Relaxed crystal structures

Ca2SnI3 (P-3m1), relaxed in r2SCAN+rVV10:
{"group": "P-3m1", "cell": {"a": 4.459, "c": 26.169}, "sites": [["Sn", "2d", "1/3", "2/3", 0.0247], ["Ca", "2c", 0, 0, 0.1005], ["I", "2d", "2/3", "1/3", 0.1679], ["I", "2d", "1/3", "2/3", 0.2987], ["Ca", "2c", 0, 0, 0.3666], ["I", "2d", "2/3", "1/3", 0.4344]]}

Sr2SnI3 (P-3m1), relaxed in r2SCAN+rVV10:
{"group": "P-3m1", "cell": {"a": 4.654, "c": 26.573}, "sites": [["Sn", "2d", "1/3", "2/3", 0.0229], ["Sr", "2c", 0, 0, 0.1008], ["I", "2d", "2/3", "1/3", 0.1703], ["I", "2d", "1/3", "2/3", 0.2969], ["Sr", "2c", 0, 0, 0.3667], ["I", "2d", "2/3", "1/3", 0.4366]]}

Ca2SnI3 (P3m1), relaxed in r2SCAN+rVV10:
{"group": "P3m1", "cell": {"a": 4.457, "c": 26.323}, "sites": [["Sn", "1b", "1/3", "2/3", 0.0251], ["Ca", "1c", "2/3", "1/3", 0.1043], ["I", "1a", 0, 0, 0.1706], ["I", "1b", "1/3", "2/3", 0.3014], ["Ca", "1a", 0, 0, 0.3691], ["I", "1c", "2/3", "1/3", 0.4364], ["I", "1b", "1/3", "2/3", 0.5668], ["Ca", "1a", 0, 0, 0.6345], ["I", "1c", "2/3", "1/3", 0.7018], ["I", "1b", "1/3", "2/3", 0.832], ["Ca", "1a", 0, 0, 0.8991], ["Sn", "1c", "2/3", "1/3", 0.975]]}

Ca2SnI3 (R-3m), relaxed in r2SCAN+rVV10:
{"group": "R-3m", "cell": {"a": 4.459, "c": 79.465}, "sites": [["Sn", "6c", 0, 0, 0.6751], ["Ca", "6c", 0, 0, 0.3679], ["I", "6c", 0, 0, 0.0566], ["I", "6c", 0, 0, 0.4335], ["Ca", "6c", 0, 0, 0.1225], ["I", "6c", 0, 0, 0.8115]]}
